Relaxed structures from a DFT study of the etch step *AlF2 + *O + HF(g) + H2O(g) → *AlF2-F + *O-H + H2O(g) (HF splitting its H-F bond over AlF2 and O, with H2O as the proton's relay) on amorphous Al2O3 with 7.2 F per nm²

They can include metastable forms, forms that only their symmetry keeps from distorting, and reference structures, such as a clean host or a free molecule. Many lattices were held, and may come from another functional. Learned potentials proposed many of the starting structures, and made any amorphous part.

A slab (36 Al, 9 F, 9 H and 54 O atoms), relaxed in r2SCAN+rVV10 with the first 52 atoms held:
108
Lattice="10.3634 0 0 -0.0736 10.699 0 0 0 27.5" pbc="T T F"
H 0.559 4.656 6
H 9.607 0.713 6.199
H 5.632 10.403 6.731
O 0.467 5.129 6.829
O 9.748 10.666 6.761
H 9.216 6.821 7.071
O 5.081 10.394 7.52
H 5.85 3.325 7.611
H 1.074 0.032 7.696
O 8.667 6.339 7.703
O 9.895 2.857 7.856
O 7.309 9.059 7.923
O 7.394 1.112 8.008
O 5.21 2.731 8.013
O 2.407 3.369 8.13
Al 9.449 4.684 8.081
Al 1.776 5.05 8.104
O 2.843 6.349 8.106
Al 8.641 10.293 8.097
O 1.708 0.529 8.281
Al 1.059 2.227 8.485
Al 5.694 1.061 8.626
O 7.882 4.029 8.639
O 9.609 8.793 8.656
Al 8.473 2.212 8.85
Al 5.698 9.097 8.78
Al 8.071 7.672 8.858
O 3.776 9.044 9.201
Al 3.864 3.176 9.336
O 0.419 4.942 9.326
O 9.387 0.712 9.424
Al 3.141 7.388 9.432
O 4.031 1.361 9.509
O 6.329 7.542 9.528
Al 2.936 10.63 9.5
O 5.972 10.427 9.972
Al 6.879 4.149 10.114
O 0.801 2.328 10.245
O 5.134 4.168 10.174
Al 10.305 8.272 10.16
O 1.593 7.613 10.329
O 9.011 7.104 10.36
O 7.605 2.534 10.503
O 2.728 4.054 10.619
Al 0.226 0.58 10.739
O 4.096 6.629 10.674
Al 0.954 4.024 10.781
O 1.936 10.629 10.955
O 7.274 5.504 11.122
Al 5.875 6.843 11.183
O 9.971 9.604 11.252
Al 4.009 4.947 11.604
Al 8.878 5.938 11.702
Al 5.889 10.088 11.683
O 10.075 4.602 11.89
Al 8.129 1.847 12.043
Al 1.998 7.237 12.04
O 9.807 1.27 12.234
O 6.333 8.374 12.22
O 7.006 0.568 12.462
O 2.486 5.62 12.534
O 5.213 5.719 12.647
O 0.322 7.441 12.655
Al 2.599 10.431 12.687
O 4.456 10.561 12.655
Al 10.082 9.138 12.902
O 2.775 8.531 12.976
O 8.041 3.255 13.097
O 2.294 1.432 13.335
O 5.199 2.517 13.302
O 8.623 5.917 13.504
O 0.901 10.186 13.591
Al 9.526 4.296 13.713
Al 0.45 1.209 13.752
Al 5.747 0.706 13.919
O 8.836 8.518 13.931
F 0.399 3.01 13.96
Al 7.054 8.476 13.971
Al 3.607 2.334 14.067
Al 6.626 3.192 14.183
Al 2.259 5.22 14.27
Al 9.944 6.953 14.321
Al 5.15 5.971 14.383
O 0.547 5.431 14.498
O 3.139 3.84 14.663
Al 2.755 8.136 14.716
O 6.582 9.997 14.674
O 3.469 6.517 14.849
O 6.489 7.06 14.851
O 6.856 1.686 15.034
O 6.136 4.643 15.013
F 4.286 1.037 15.057
O 9.546 1.177 15.085
F 1.058 7.867 15.153
O 8.686 4.087 15.387
Al 7.601 5.638 15.49
Al 7.9 0.354 15.652
F 3.393 9.314 15.657
F 9.037 6.746 15.853
Al 9.265 2.603 16.138
F 8.316 9.813 16.657
F 8.194 1.686 17.125
F 0.102 3.179 17.194
F 7.386 5.558 17.247
H 9.988 4.495 17.834
H 8.531 5.419 17.82
H 10.022 6.089 17.783
O 9.562 5.34 18.194

A slab (36 Al, 9 F, 9 H and 54 O atoms), relaxed in r2SCAN+rVV10 with the first 52 atoms held:
108
Lattice="10.3634 0 0 -0.0736 10.699 0 0 0 27.5" pbc="T T F"
H 0.559 4.656 6
H 9.607 0.713 6.199
H 5.632 10.403 6.731
O 0.467 5.129 6.829
O 9.748 10.666 6.761
H 9.216 6.821 7.071
O 5.081 10.394 7.52
H 5.85 3.325 7.611
H 1.074 0.032 7.696
O 8.667 6.339 7.703
O 9.895 2.857 7.856
O 7.309 9.059 7.923
O 7.394 1.112 8.008
O 5.21 2.731 8.013
O 2.407 3.369 8.13
Al 9.449 4.684 8.081
Al 1.776 5.05 8.104
O 2.843 6.349 8.106
Al 8.641 10.293 8.097
O 1.708 0.529 8.281
Al 1.059 2.227 8.485
Al 5.694 1.061 8.626
O 7.882 4.029 8.639
O 9.609 8.793 8.656
Al 8.473 2.212 8.85
Al 5.698 9.097 8.78
Al 8.071 7.672 8.858
O 3.776 9.044 9.201
Al 3.864 3.176 9.336
O 0.419 4.942 9.326
O 9.387 0.712 9.424
Al 3.141 7.388 9.432
O 4.031 1.361 9.509
O 6.329 7.542 9.528
Al 2.936 10.63 9.5
O 5.972 10.427 9.972
Al 6.879 4.149 10.114
O 0.801 2.328 10.245
O 5.134 4.168 10.174
Al 10.305 8.272 10.16
O 1.593 7.613 10.329
O 9.011 7.104 10.36
O 7.605 2.534 10.503
O 2.728 4.054 10.619
Al 0.226 0.58 10.739
O 4.096 6.629 10.674
Al 0.954 4.024 10.781
O 1.936 10.629 10.955
O 7.274 5.504 11.122
Al 5.875 6.843 11.183
O 9.971 9.604 11.252
Al 4.009 4.947 11.604
Al 8.872 5.957 11.715
Al 5.883 10.093 11.684
O 10.059 4.611 11.866
Al 1.992 7.241 12.037
Al 8.136 1.84 12.052
O 9.807 1.262 12.226
O 6.319 8.371 12.21
O 7.005 0.569 12.467
O 2.475 5.626 12.524
O 5.215 5.703 12.646
O 0.309 7.423 12.645
Al 2.59 10.426 12.691
O 4.449 10.554 12.656
Al 10.071 9.134 12.898
O 2.764 8.529 12.977
O 8.075 3.225 13.173
O 2.301 1.416 13.348
O 5.202 2.482 13.282
O 8.631 5.864 13.535
Al 9.574 4.252 13.648
O 0.887 10.182 13.588
Al 0.443 1.211 13.768
F 0.478 3.02 13.81
Al 5.729 0.69 13.934
O 8.803 8.47 13.869
Al 7.026 8.474 13.956
Al 3.607 2.329 14.059
Al 6.6 3.141 14.167
Al 2.279 5.231 14.261
Al 9.945 6.949 14.316
Al 5.129 5.912 14.382
O 0.566 5.422 14.503
O 3.28 3.908 14.571
Al 2.75 8.141 14.721
O 6.548 9.986 14.654
O 6.431 7.073 14.848
O 3.469 6.524 14.851
O 9.508 1.195 15.036
O 6.243 4.633 14.978
F 4.28 1.051 15.07
O 6.844 1.672 15.069
F 1.047 7.866 15.13
O 9.028 4.059 15.498
Al 7.546 5.771 15.529
Al 7.942 0.305 15.585
F 3.391 9.33 15.643
F 9.037 6.731 15.843
H 9.76 4.598 15.869
Al 9.438 2.432 16.415
F 8.427 9.615 16.361
F 0.713 2.605 16.7
F 8.286 1.309 17.146
F 7.373 5.477 17.206
H 8.281 4.305 17.787
O 8.922 3.562 17.965
H 8.612 3.091 18.745

A slab (36 Al, 9 F, 9 H and 54 O atoms), relaxed in r2SCAN+rVV10 with the first 52 atoms held:
108
Lattice="10.3634 0 0 -0.0736 10.699 0 0 0 27.5" pbc="T T F"
H 0.559 4.656 6
H 9.607 0.713 6.199
H 5.632 10.403 6.731
O 0.467 5.129 6.829
O 9.748 10.666 6.761
H 9.216 6.821 7.071
O 5.081 10.394 7.52
H 5.85 3.325 7.611
H 1.074 0.032 7.696
O 8.667 6.339 7.703
O 9.895 2.857 7.856
O 7.309 9.059 7.923
O 7.394 1.112 8.008
O 5.21 2.731 8.013
O 2.407 3.369 8.13
Al 9.449 4.684 8.081
Al 1.776 5.05 8.104
O 2.843 6.349 8.106
Al 8.641 10.293 8.097
O 1.708 0.529 8.281
Al 1.059 2.227 8.485
Al 5.694 1.061 8.626
O 7.882 4.029 8.639
O 9.609 8.793 8.656
Al 8.473 2.212 8.85
Al 5.698 9.097 8.78
Al 8.071 7.672 8.858
O 3.776 9.044 9.201
Al 3.864 3.176 9.336
O 0.419 4.942 9.326
O 9.387 0.712 9.424
Al 3.141 7.388 9.432
O 4.031 1.361 9.509
O 6.329 7.542 9.528
Al 2.936 10.63 9.5
O 5.972 10.427 9.972
Al 6.879 4.149 10.114
O 0.801 2.328 10.245
O 5.134 4.168 10.174
Al 10.305 8.272 10.16
O 1.593 7.613 10.329
O 9.011 7.104 10.36
O 7.605 2.534 10.503
O 2.728 4.054 10.619
Al 0.226 0.58 10.739
O 4.096 6.629 10.674
Al 0.954 4.024 10.781
O 1.936 10.629 10.955
O 7.274 5.504 11.122
Al 5.875 6.843 11.183
O 9.971 9.604 11.252
Al 4.009 4.947 11.604
Al 5.833 10.101 11.67
Al 8.962 5.994 11.753
O 10.029 4.464 11.919
Al 8.119 1.832 12.044
Al 1.856 7.158 12.029
O 9.827 1.322 12.165
O 6.247 8.38 12.178
O 6.949 0.588 12.459
O 2.458 5.565 12.55
O 0.149 7.08 12.496
Al 2.554 10.352 12.649
O 5.203 5.668 12.665
O 4.399 10.535 12.663
O 2.726 8.425 12.914
Al 9.677 9.656 13.049
O 2.226 1.443 13.299
O 5.136 2.463 13.315
O 8.047 3.142 13.255
O 0.956 10.112 13.499
O 8.552 5.756 13.601
Al 0.439 1.126 13.707
Al 9.524 4.178 13.683
O 8.715 8.364 13.728
Al 5.651 0.659 13.942
Al 6.943 8.442 13.879
Al 3.526 2.305 14.057
Al 6.538 3.12 14.171
Al 9.895 6.937 14.2
O 9.27 0.258 14.313
F 0.153 2.772 14.298
Al 2.23 5.184 14.282
Al 5.097 5.902 14.39
O 0.494 5.311 14.536
Al 2.713 8.086 14.647
O 6.497 9.95 14.599
O 3.125 3.813 14.699
O 6.377 7.07 14.798
O 3.428 6.469 14.865
O 6.201 4.609 14.999
F 1 7.794 14.999
F 4.197 1.019 15.069
O 6.762 1.669 15.154
Al 7.56 5.814 15.439
Al 7.909 0.282 15.451
F 3.318 9.298 15.566
O 8.885 4.299 15.731
H 9.752 4.778 15.822
F 9.005 6.86 15.785
F 9.016 1.628 16.529
F 7.924 10.064 16.839
H 6.422 2.754 17.045
Al 8.76 3.17 17.133
F 7.116 5.697 17.13
H 6.79 4.3 17.484
O 7.015 3.301 17.595
F 9.796 3.67 18.294

A slab (36 Al, 9 F, 9 H and 54 O atoms), relaxed in r2SCAN+rVV10 with the first 52 atoms held:
108
Lattice="10.3634 0 0 -0.0736 10.699 0 0 0 27.5" pbc="T T F"
H 0.559 4.656 6
H 9.607 0.713 6.199
H 5.632 10.403 6.731
O 0.467 5.129 6.829
O 9.748 10.666 6.761
H 9.216 6.821 7.071
O 5.081 10.394 7.52
H 5.85 3.325 7.611
H 1.074 0.032 7.696
O 8.667 6.339 7.703
O 9.895 2.857 7.856
O 7.309 9.059 7.923
O 7.394 1.112 8.008
O 5.21 2.731 8.013
O 2.407 3.369 8.13
Al 9.449 4.684 8.081
Al 1.776 5.05 8.104
O 2.843 6.349 8.106
Al 8.641 10.293 8.097
O 1.708 0.529 8.281
Al 1.059 2.227 8.485
Al 5.694 1.061 8.626
O 7.882 4.029 8.639
O 9.609 8.793 8.656
Al 8.473 2.212 8.85
Al 5.698 9.097 8.78
Al 8.071 7.672 8.858
O 3.776 9.044 9.201
Al 3.864 3.176 9.336
O 0.419 4.942 9.326
O 9.387 0.712 9.424
Al 3.141 7.388 9.432
O 4.031 1.361 9.509
O 6.329 7.542 9.528
Al 2.936 10.63 9.5
O 5.972 10.427 9.972
Al 6.879 4.149 10.114
O 0.801 2.328 10.245
O 5.134 4.168 10.174
Al 10.305 8.272 10.16
O 1.593 7.613 10.329
O 9.011 7.104 10.36
O 7.605 2.534 10.503
O 2.728 4.054 10.619
Al 0.226 0.58 10.739
O 4.096 6.629 10.674
Al 0.954 4.024 10.781
O 1.936 10.629 10.955
O 7.274 5.504 11.122
Al 5.875 6.843 11.183
O 9.971 9.604 11.252
Al 4.009 4.947 11.604
Al 8.967 5.996 11.748
Al 5.837 10.086 11.669
O 10.027 4.464 11.918
Al 8.115 1.824 12.036
Al 1.851 7.158 12.029
O 9.814 1.291 12.171
O 6.255 8.375 12.206
O 6.943 0.583 12.459
O 2.468 5.57 12.549
O 0.145 7.081 12.487
Al 2.542 10.351 12.647
O 5.207 5.682 12.663
O 4.395 10.519 12.659
O 2.712 8.43 12.915
Al 9.657 9.708 13.058
O 5.092 2.487 13.234
O 8.031 3.147 13.224
O 2.221 1.448 13.268
O 0.945 10.126 13.511
O 8.545 5.781 13.581
Al 0.447 1.146 13.716
Al 9.52 4.183 13.692
O 8.73 8.397 13.753
Al 5.628 0.64 13.925
Al 6.959 8.463 13.925
Al 3.509 2.325 14.018
Al 6.491 3.146 14.075
F 0.197 2.803 14.244
Al 9.906 6.954 14.197
Al 2.233 5.192 14.28
O 9.277 0.328 14.36
Al 5.105 5.934 14.384
O 0.505 5.341 14.518
Al 2.708 8.096 14.648
O 6.508 9.979 14.627
O 3.123 3.818 14.706
O 6.405 7.067 14.849
O 3.437 6.482 14.865
F 4.173 1.041 15.037
O 6.193 4.614 14.959
F 1.001 7.814 15.011
O 6.665 1.698 15.099
Al 7.61 5.763 15.363
Al 7.921 0.398 15.503
O 8.886 4.254 15.586
F 3.343 9.305 15.552
H 9.745 4.675 15.835
F 8.996 6.842 15.786
F 8.674 1.895 16.573
H 6.309 2.262 16.575
F 7.951 10.13 16.852
F 7.386 5.251 17.111
Al 8.217 3.504 17.157
O 6.495 2.847 17.385
H 5.787 3.5 17.469
F 9.208 3.78 18.437

A slab (36 Al, 9 F, 9 H and 54 O atoms), relaxed in r2SCAN+rVV10 with the first 52 atoms held:
108
Lattice="10.3634 0 0 -0.0736 10.699 0 0 0 27.5" pbc="T T F"
H 0.559 4.656 6
H 9.607 0.713 6.199
H 5.632 10.403 6.731
O 0.467 5.129 6.829
O 9.748 10.666 6.761
H 9.216 6.821 7.071
O 5.081 10.394 7.52
H 5.85 3.325 7.611
H 1.074 0.032 7.696
O 8.667 6.339 7.703
O 9.895 2.857 7.856
O 7.309 9.059 7.923
O 7.394 1.112 8.008
O 5.21 2.731 8.013
O 2.407 3.369 8.13
Al 9.449 4.684 8.081
Al 1.776 5.05 8.104
O 2.843 6.349 8.106
Al 8.641 10.293 8.097
O 1.708 0.529 8.281
Al 1.059 2.227 8.485
Al 5.694 1.061 8.626
O 7.882 4.029 8.639
O 9.609 8.793 8.656
Al 8.473 2.212 8.85
Al 5.698 9.097 8.78
Al 8.071 7.672 8.858
O 3.776 9.044 9.201
Al 3.864 3.176 9.336
O 0.419 4.942 9.326
O 9.387 0.712 9.424
Al 3.141 7.388 9.432
O 4.031 1.361 9.509
O 6.329 7.542 9.528
Al 2.936 10.63 9.5
O 5.972 10.427 9.972
Al 6.879 4.149 10.114
O 0.801 2.328 10.245
O 5.134 4.168 10.174
Al 10.305 8.272 10.16
O 1.593 7.613 10.329
O 9.011 7.104 10.36
O 7.605 2.534 10.503
O 2.728 4.054 10.619
Al 0.226 0.58 10.739
O 4.096 6.629 10.674
Al 0.954 4.024 10.781
O 1.936 10.629 10.955
O 7.274 5.504 11.122
Al 5.875 6.843 11.183
O 9.971 9.604 11.252
Al 4.009 4.947 11.604
Al 8.877 5.942 11.702
Al 5.902 10.097 11.684
O 10.065 4.607 11.88
Al 8.139 1.847 12.041
Al 1.992 7.244 12.04
O 9.814 1.259 12.236
O 6.348 8.372 12.194
O 7.031 0.561 12.478
O 2.48 5.633 12.52
O 5.218 5.706 12.642
O 0.313 7.445 12.656
Al 2.609 10.427 12.691
O 4.472 10.551 12.665
Al 10.088 9.142 12.902
O 2.775 8.534 12.977
O 8.063 3.233 13.12
O 2.321 1.427 13.347
O 5.271 2.458 13.352
O 8.626 5.924 13.515
O 0.906 10.189 13.593
Al 9.55 4.296 13.704
Al 0.468 1.21 13.755
Al 5.752 0.691 13.946
F 0.419 3.005 13.887
Al 7.056 8.431 13.919
O 8.845 8.54 13.956
Al 3.646 2.323 14.07
Al 6.688 3.145 14.248
Al 2.272 5.225 14.259
Al 9.972 6.954 14.342
Al 5.141 5.909 14.385
O 3.277 3.901 14.535
O 0.562 5.429 14.468
O 6.617 9.956 14.634
Al 2.773 8.132 14.72
O 6.484 7.033 14.799
O 3.476 6.516 14.851
O 6.182 4.618 15.025
F 4.294 1.021 15.078
O 9.526 1.17 15.079
O 6.877 1.649 15.14
F 1.07 7.872 15.146
O 8.743 4.094 15.386
Al 7.651 5.642 15.412
Al 7.949 0.292 15.497
F 3.43 9.314 15.64
F 9.027 6.758 15.854
Al 9.512 2.672 16.135
F 0.723 2.949 16.583
F 8.201 10.118 16.864
O 7.186 5.715 17.236
F 8.53 2.236 17.456
H 6.92 4.875 17.709
H 7.688 6.282 17.832
H 7.36 2.907 18.01
F 6.645 3.49 18.315

A slab (36 Al, 9 F, 9 H and 54 O atoms), relaxed in r2SCAN+rVV10 with the first 52 atoms held:
108
Lattice="10.3634 0 0 -0.0736 10.699 0 0 0 27.5" pbc="T T F"
H 0.559 4.656 6
H 9.607 0.713 6.199
H 5.632 10.403 6.731
O 0.467 5.129 6.829
O 9.748 10.666 6.761
H 9.216 6.821 7.071
O 5.081 10.394 7.52
H 5.85 3.325 7.611
H 1.074 0.032 7.696
O 8.667 6.339 7.703
O 9.895 2.857 7.856
O 7.309 9.059 7.923
O 7.394 1.112 8.008
O 5.21 2.731 8.013
O 2.407 3.369 8.13
Al 9.449 4.684 8.081
Al 1.776 5.05 8.104
O 2.843 6.349 8.106
Al 8.641 10.293 8.097
O 1.708 0.529 8.281
Al 1.059 2.227 8.485
Al 5.694 1.061 8.626
O 7.882 4.029 8.639
O 9.609 8.793 8.656
Al 8.473 2.212 8.85
Al 5.698 9.097 8.78
Al 8.071 7.672 8.858
O 3.776 9.044 9.201
Al 3.864 3.176 9.336
O 0.419 4.942 9.326
O 9.387 0.712 9.424
Al 3.141 7.388 9.432
O 4.031 1.361 9.509
O 6.329 7.542 9.528
Al 2.936 10.63 9.5
O 5.972 10.427 9.972
Al 6.879 4.149 10.114
O 0.801 2.328 10.245
O 5.134 4.168 10.174
Al 10.305 8.272 10.16
O 1.593 7.613 10.329
O 9.011 7.104 10.36
O 7.605 2.534 10.503
O 2.728 4.054 10.619
Al 0.226 0.58 10.739
O 4.096 6.629 10.674
Al 0.954 4.024 10.781
O 1.936 10.629 10.955
O 7.274 5.504 11.122
Al 5.875 6.843 11.183
O 9.971 9.604 11.252
Al 4.009 4.947 11.604
Al 8.879 5.94 11.704
Al 5.889 10.089 11.682
O 10.072 4.598 11.891
Al 8.128 1.848 12.043
Al 1.993 7.235 12.041
O 9.807 1.271 12.233
O 6.335 8.376 12.217
O 7.004 0.57 12.464
O 2.486 5.62 12.534
O 5.214 5.718 12.646
O 0.314 7.435 12.654
Al 2.597 10.427 12.687
O 4.455 10.56 12.656
Al 10.079 9.131 12.901
O 2.772 8.529 12.977
O 8.041 3.25 13.104
O 2.288 1.43 13.335
O 5.2 2.514 13.305
O 8.618 5.917 13.506
O 0.898 10.181 13.589
Al 9.529 4.299 13.711
Al 0.445 1.198 13.75
Al 5.743 0.707 13.919
O 8.835 8.521 13.939
F 0.386 2.995 13.989
Al 7.053 8.474 13.966
Al 3.604 2.332 14.063
Al 6.626 3.191 14.188
Al 2.259 5.221 14.272
Al 9.946 6.95 14.337
Al 5.147 5.97 14.382
O 0.546 5.425 14.482
O 3.146 3.843 14.653
Al 2.753 8.134 14.718
O 6.584 9.997 14.669
O 6.483 7.063 14.847
O 3.469 6.516 14.85
O 6.844 1.687 15.049
O 6.141 4.647 15.012
F 4.28 1.035 15.056
O 9.53 1.152 15.081
F 1.056 7.865 15.145
O 8.689 4.09 15.386
Al 7.612 5.646 15.467
Al 7.887 0.354 15.645
F 3.393 9.314 15.655
F 9.025 6.735 15.851
Al 9.29 2.604 16.109
F 8.247 9.871 16.735
F 8.217 1.769 17.148
F 0.172 3.157 17.129
F 7.364 5.565 17.239
H 8.378 5.282 17.85
H 9.887 4.33 17.897
O 9.319 4.983 18.42
H 9.067 4.544 19.243

A slab (36 Al, 9 F, 7 H and 53 O atoms), relaxed in r2SCAN+rVV10 with the first 52 atoms held:
105
Lattice="10.3634 0 0 -0.0736 10.699 0 0 0 27.5" pbc="T T F"
H 0.559 4.656 6
H 9.607 0.713 6.199
H 5.632 10.403 6.731
O 0.467 5.129 6.829
O 9.748 10.666 6.761
H 9.216 6.821 7.071
O 5.081 10.394 7.52
H 5.85 3.325 7.611
H 1.074 0.032 7.696
O 8.667 6.339 7.703
O 9.895 2.857 7.856
O 7.309 9.059 7.923
O 7.394 1.112 8.008
O 5.21 2.731 8.013
O 2.407 3.369 8.13
Al 9.449 4.684 8.081
Al 1.776 5.05 8.104
O 2.843 6.349 8.106
Al 8.641 10.293 8.097
O 1.708 0.529 8.281
Al 1.059 2.227 8.485
Al 5.694 1.061 8.626
O 7.882 4.029 8.639
O 9.609 8.793 8.656
Al 8.473 2.212 8.85
Al 5.698 9.097 8.78
Al 8.071 7.672 8.858
O 3.776 9.044 9.201
Al 3.864 3.176 9.336
O 0.419 4.942 9.326
O 9.387 0.712 9.424
Al 3.141 7.388 9.432
O 4.031 1.361 9.509
O 6.329 7.542 9.528
Al 2.936 10.63 9.5
O 5.972 10.427 9.972
Al 6.879 4.149 10.114
O 0.801 2.328 10.245
O 5.134 4.168 10.174
Al 10.305 8.272 10.16
O 1.593 7.613 10.329
O 9.011 7.104 10.36
O 7.605 2.534 10.503
O 2.728 4.054 10.619
Al 0.226 0.58 10.739
O 4.096 6.629 10.674
Al 0.954 4.024 10.781
O 1.936 10.629 10.955
O 7.274 5.504 11.122
Al 5.875 6.843 11.183
O 9.971 9.604 11.252
Al 4.009 4.947 11.604
Al 8.887 5.932 11.687
Al 5.909 10.122 11.675
O 10.07 4.601 11.905
Al 1.992 7.251 12.041
Al 8.173 1.854 12.063
O 6.349 8.402 12.181
O 9.842 1.254 12.258
O 7.016 0.589 12.502
O 2.467 5.628 12.525
O 5.209 5.727 12.647
Al 2.626 10.45 12.648
O 4.48 10.566 12.645
O 0.315 7.462 12.676
O 2.823 8.518 12.948
Al 10.096 9.195 12.92
O 8.037 3.255 13.145
O 2.336 1.487 13.16
O 5.189 2.541 13.311
O 8.599 5.93 13.5
O 1.016 10.154 13.561
Al 9.553 4.255 13.743
Al 5.674 0.748 13.907
Al 0.572 1.179 13.856
Al 7.036 8.514 13.889
O 8.823 8.539 13.929
Al 3.557 2.361 14.038
F 0.325 2.961 13.996
Al 6.603 3.213 14.214
Al 2.232 5.248 14.264
Al 9.964 6.99 14.35
Al 5.057 5.984 14.377
O 0.518 5.441 14.493
O 3.198 3.913 14.603
Al 2.728 8.192 14.701
O 6.556 9.989 14.688
O 6.423 7.114 14.756
O 9.468 0.683 14.917
O 3.412 6.553 14.854
F 4.224 1.046 15.018
O 6.143 4.717 15.01
O 6.762 1.729 15.097
Al 7.622 5.763 15.097
F 1.03 7.901 15.161
Al 7.819 0.404 15.429
O 8.625 4.263 15.386
F 1.318 1.332 15.576
F 3.474 9.324 15.612
F 8.887 6.805 15.835
H 9.007 3.785 16.153
Al 10.217 0.943 16.574
F 8.343 0.238 17.044
F 9.78 2.514 17.043
F 0.448 10.513 17.575

A slab (36 Al, 9 F, 7 H and 53 O atoms), relaxed in r2SCAN+rVV10 with the first 52 atoms held:
105
Lattice="10.3634 0 0 -0.0736 10.699 0 0 0 27.5" pbc="T T F"
H 0.559 4.656 6
H 9.607 0.713 6.199
H 5.632 10.403 6.731
O 0.467 5.129 6.829
O 9.748 10.666 6.761
H 9.216 6.821 7.071
O 5.081 10.394 7.52
H 5.85 3.325 7.611
H 1.074 0.032 7.696
O 8.667 6.339 7.703
O 9.895 2.857 7.856
O 7.309 9.059 7.923
O 7.394 1.112 8.008
O 5.21 2.731 8.013
O 2.407 3.369 8.13
Al 9.449 4.684 8.081
Al 1.776 5.05 8.104
O 2.843 6.349 8.106
Al 8.641 10.293 8.097
O 1.708 0.529 8.281
Al 1.059 2.227 8.485
Al 5.694 1.061 8.626
O 7.882 4.029 8.639
O 9.609 8.793 8.656
Al 8.473 2.212 8.85
Al 5.698 9.097 8.78
Al 8.071 7.672 8.858
O 3.776 9.044 9.201
Al 3.864 3.176 9.336
O 0.419 4.942 9.326
O 9.387 0.712 9.424
Al 3.141 7.388 9.432
O 4.031 1.361 9.509
O 6.329 7.542 9.528
Al 2.936 10.63 9.5
O 5.972 10.427 9.972
Al 6.879 4.149 10.114
O 0.801 2.328 10.245
O 5.134 4.168 10.174
Al 10.305 8.272 10.16
O 1.593 7.613 10.329
O 9.011 7.104 10.36
O 7.605 2.534 10.503
O 2.728 4.054 10.619
Al 0.226 0.58 10.739
O 4.096 6.629 10.674
Al 0.954 4.024 10.781
O 1.936 10.629 10.955
O 7.274 5.504 11.122
Al 5.875 6.843 11.183
O 9.971 9.604 11.252
Al 4.009 4.947 11.604
Al 8.888 5.917 11.702
Al 5.901 10.11 11.682
O 10.079 4.573 11.913
Al 2.006 7.237 12.037
Al 8.131 1.868 12.052
O 9.813 1.273 12.239
O 6.335 8.392 12.199
O 7.026 0.575 12.48
O 2.481 5.621 12.534
O 5.209 5.733 12.641
O 0.333 7.444 12.663
Al 2.634 10.429 12.673
O 4.476 10.588 12.655
Al 10.101 9.14 12.902
O 2.81 8.524 12.958
O 8.061 3.24 13.141
O 2.321 1.454 13.314
O 5.271 2.529 13.373
O 8.61 5.941 13.488
O 0.967 10.172 13.552
Al 0.502 1.193 13.706
Al 9.516 4.269 13.795
Al 5.763 0.747 13.93
Al 7.049 8.487 13.919
O 8.833 8.546 13.922
Al 3.64 2.35 14.065
F 0.285 2.895 14.128
Al 6.706 3.228 14.304
Al 2.236 5.229 14.276
Al 9.935 6.946 14.326
Al 5.093 5.981 14.374
O 0.523 5.412 14.49
O 3.159 3.866 14.612
Al 2.73 8.152 14.706
O 6.587 9.992 14.671
O 6.428 7.111 14.823
O 3.431 6.534 14.852
O 9.597 0.662 15.035
O 6.093 4.696 15.035
F 4.293 1.041 15.059
O 6.887 1.694 15.114
F 1.03 7.883 15.134
O 8.587 4.219 15.378
Al 7.551 5.757 15.422
Al 7.846 0.337 15.601
F 3.336 9.366 15.62
H 10.066 0.113 15.686
F 8.96 6.836 15.823
F 8.159 10.253 17
Al 8.725 4.025 17.13
F 7.517 5.354 17.232
F 8.139 2.55 17.595
F 10.167 4.493 17.767

A slab (36 Al, 9 F, 7 H and 53 O atoms), relaxed in r2SCAN+rVV10 with the first 52 atoms held:
105
Lattice="10.3634 0 0 -0.0736 10.699 0 0 0 27.5" pbc="T T F"
H 0.559 4.656 6
H 9.607 0.713 6.199
H 5.632 10.403 6.731
O 0.467 5.129 6.829
O 9.748 10.666 6.761
H 9.216 6.821 7.071
O 5.081 10.394 7.52
H 5.85 3.325 7.611
H 1.074 0.032 7.696
O 8.667 6.339 7.703
O 9.895 2.857 7.856
O 7.309 9.059 7.923
O 7.394 1.112 8.008
O 5.21 2.731 8.013
O 2.407 3.369 8.13
Al 9.449 4.684 8.081
Al 1.776 5.05 8.104
O 2.843 6.349 8.106
Al 8.641 10.293 8.097
O 1.708 0.529 8.281
Al 1.059 2.227 8.485
Al 5.694 1.061 8.626
O 7.882 4.029 8.639
O 9.609 8.793 8.656
Al 8.473 2.212 8.85
Al 5.698 9.097 8.78
Al 8.071 7.672 8.858
O 3.776 9.044 9.201
Al 3.864 3.176 9.336
O 0.419 4.942 9.326
O 9.387 0.712 9.424
Al 3.141 7.388 9.432
O 4.031 1.361 9.509
O 6.329 7.542 9.528
Al 2.936 10.63 9.5
O 5.972 10.427 9.972
Al 6.879 4.149 10.114
O 0.801 2.328 10.245
O 5.134 4.168 10.174
Al 10.305 8.272 10.16
O 1.593 7.613 10.329
O 9.011 7.104 10.36
O 7.605 2.534 10.503
O 2.728 4.054 10.619
Al 0.226 0.58 10.739
O 4.096 6.629 10.674
Al 0.954 4.024 10.781
O 1.936 10.629 10.955
O 7.274 5.504 11.122
Al 5.875 6.843 11.183
O 9.971 9.604 11.252
Al 4.009 4.947 11.604
Al 8.891 5.92 11.697
Al 5.896 10.105 11.681
O 10.078 4.576 11.918
Al 8.129 1.854 12.048
Al 1.997 7.232 12.037
O 9.815 1.276 12.23
O 6.342 8.399 12.206
O 7.018 0.571 12.472
O 2.474 5.618 12.533
O 5.207 5.731 12.643
O 0.316 7.426 12.661
Al 2.633 10.422 12.668
O 4.468 10.578 12.652
Al 10.086 9.133 12.902
O 2.805 8.512 12.957
O 8.049 3.244 13.123
O 2.305 1.447 13.302
O 5.234 2.536 13.314
O 8.597 5.915 13.5
O 0.972 10.149 13.543
Al 0.498 1.17 13.704
Al 9.535 4.233 13.78
Al 5.763 0.73 13.936
O 8.838 8.508 13.933
Al 3.623 2.348 14.042
Al 7.047 8.552 13.956
F 0.285 2.88 14.119
Al 6.648 3.225 14.238
Al 2.231 5.226 14.277
Al 9.944 6.954 14.35
Al 5.076 5.997 14.375
O 0.514 5.407 14.486
O 3.182 3.878 14.589
Al 2.721 8.16 14.706
O 6.585 10.04 14.71
O 6.436 7.112 14.771
O 3.417 6.54 14.858
O 9.593 0.617 14.966
F 4.277 1.054 15.043
O 6.116 4.713 15.014
O 6.833 1.723 15.074
Al 7.616 5.735 15.135
F 1.018 7.877 15.148
O 8.573 4.198 15.372
H 9.947 10.652 15.532
F 3.318 9.376 15.619
Al 7.877 0.481 15.749
F 8.91 6.756 15.842
F 8.21 9.968 16.824
Al 8.981 3.484 16.948
F 8.402 1.842 17
F 0.264 3.377 17.082
F 8.093 4.432 17.979
